Relaxed point defects in NiIr3 (I4/mmm)

Each is one defect in a periodic cell, named by the atoms that it adds and removes. Nearby atoms may have rearranged, and its site needn't be the most stable one. Unless it was free, the lattice is the bulk crystal's, which may come from another functional.

Fe in place of one Ni atom (FeIr48Ni15, net moment 11.7 μB), relaxed in r2SCAN:
64
Lattice="7.5373 7.5373 0 0 -7.5373 7.5613 15.0746 -15.0746 15.1227" pbc="T T T"
Fe 0.004 0.003 0.002
Ir 1.9 1.898 0.001
Ni 3.773 3.771 0.002
Ir 5.645 5.644 0.001
Ir 1.89 0.002 1.889
Ir 3.773 1.885 1.894
Ir 5.659 3.77 1.894
Ir 7.541 5.653 1.889
Ir 0.004 -3.767 3.782
Ir 3.773 -3.766 3.782
Ni 1.888 -1.882 3.78
Ni 5.657 -1.882 3.783
Ir 3.773 0.002 3.782
Ir 7.541 0.002 3.787
Ni 5.657 1.886 3.784
Ni 9.426 1.887 3.784
Ir 3.773 -5.652 5.67
Ir 1.887 -3.766 5.67
Ir 5.659 -3.767 5.67
Ir 3.772 -1.88 5.67
Ir 7.541 -1.884 5.675
Ir 9.428 0.002 5.675
Ni 3.779 -7.535 7.563
Ni 7.541 -7.535 7.563
Ir 5.659 -5.653 7.563
Ir 9.423 -5.653 7.563
Ni 7.541 -3.772 7.563
Ni 11.31 -3.767 7.563
Ir 9.437 -1.894 7.563
Ir 13.197 -1.88 7.563
Ir 3.773 -9.418 9.456
Ir 7.541 -9.418 9.457
Ir 5.658 -7.535 9.457
Ir 9.424 -7.535 9.457
Ir 7.541 -5.652 9.457
Ir 11.309 -5.653 9.456
Ir 9.424 -3.767 9.456
Ir 13.196 -3.766 9.456
Ir 7.541 -11.303 11.343
Ir 11.31 -11.304 11.343
Ni 9.426 -9.42 11.345
Ir 11.31 -7.535 11.344
Ni 13.194 -5.651 11.342
Ir 9.424 -11.305 13.231
Ir 13.196 -11.303 13.231
Ir 11.31 -9.418 13.231
Ir 15.079 -9.418 13.23
Ir 13.195 -7.535 13.23
Ir 16.962 -7.535 13.23
Ir 15.079 -5.652 13.23
Ir 18.846 -5.653 13.231
Ni 11.304 -15.072 15.124
Ir 13.182 -13.177 15.124
Ni 15.079 -11.298 15.124
Ir 16.961 -9.417 15.124
Ir 11.309 -16.955 17.017
Ir 13.192 -15.073 17.012
Ir 15.078 -13.186 17.012
Ir 16.961 -11.303 17.017
Ni 13.194 -16.957 18.903
Ir 15.079 -15.072 18.9
Ni 16.963 -13.188 18.903
Ir 15.078 -20.723 20.798
Ir 20.73 -15.073 20.798

Fe in place of one Ir atom (FeIr47Ni16, net moment 20.8 μB), relaxed in r2SCAN:
64
Lattice="7.5373 7.5373 0 0 -7.5373 7.5613 15.0746 -15.0746 15.1227" pbc="T T T"
Ir 5.653 5.654 -0.001
Ir 5.653 3.769 1.89
Ir 3.77 -3.769 3.781
Ni 1.885 -1.884 3.778
Ir 7.537 -0.001 3.784
Ir 3.768 -5.653 5.674
Ir 5.654 -3.768 5.668
Ir 3.769 -1.884 5.671
Ir 7.537 -1.885 5.668
Ir 9.422 0.001 5.674
Ni 3.768 -7.538 7.564
Ir 5.652 -5.653 7.558
Ni 7.537 -3.766 7.561
Ni 11.307 -3.768 7.564
Ir 9.422 -1.883 7.561
Ir 11.315 -5.653 9.449
Ir 3.769 -9.422 9.452
Ir 5.653 -7.537 9.452
Ir 9.422 -7.537 9.452
Ir 7.537 -5.653 9.452
Ir 9.422 -3.769 9.452
Ir 13.202 -3.78 9.452
Ir 15.075 -1.893 9.454
Ir 11.305 -11.306 11.343
Ni 5.652 -9.422 11.339
Ni 9.422 -9.422 11.339
Ir 11.307 -7.537 11.343
Ni 9.424 -5.653 11.342
Ni 13.207 -5.653 11.33
Ir 15.075 -3.77 11.333
Ir 11.306 -13.19 13.235
Ir 9.421 -11.306 13.229
Ir 13.19 -11.307 13.235
Ir 11.306 -9.422 13.232
Ir 15.075 -9.421 13.23
Ir 13.191 -7.538 13.229
Ir 16.958 -7.538 13.229
Ir 15.075 -5.653 13.23
Ni 11.307 -15.075 15.126
Ni 15.075 -15.057 15.134
Ir 9.422 -13.19 15.119
Ir 13.192 -13.19 15.132
Ir 16.957 -13.19 15.132
Ni 15.075 -11.323 15.134
Ni 18.843 -11.305 15.126
Ir 13.19 -9.423 15.122
Ir 16.959 -9.423 15.122
Ni 15.075 -7.539 15.123
Ir 11.306 -16.959 17.013
Ir 15.075 -16.95 17.016
Ir 13.202 -15.063 17.013
Ir 16.947 -15.063 17.013
Fe 15.075 -13.19 17.013
Ir 18.835 -13.19 17.01
Ir 16.947 -11.318 17.013
Ir 15.075 -18.843 18.907
Ni 13.19 -16.958 18.9
Ir 15.075 -15.073 18.894
Ir 18.842 -15.075 18.904
Ni 16.942 -13.19 18.892
Ni 20.725 -13.19 18.903
Ir 15.075 -20.728 20.796
Ir 16.959 -18.844 20.797
Ir 20.727 -15.073 20.797
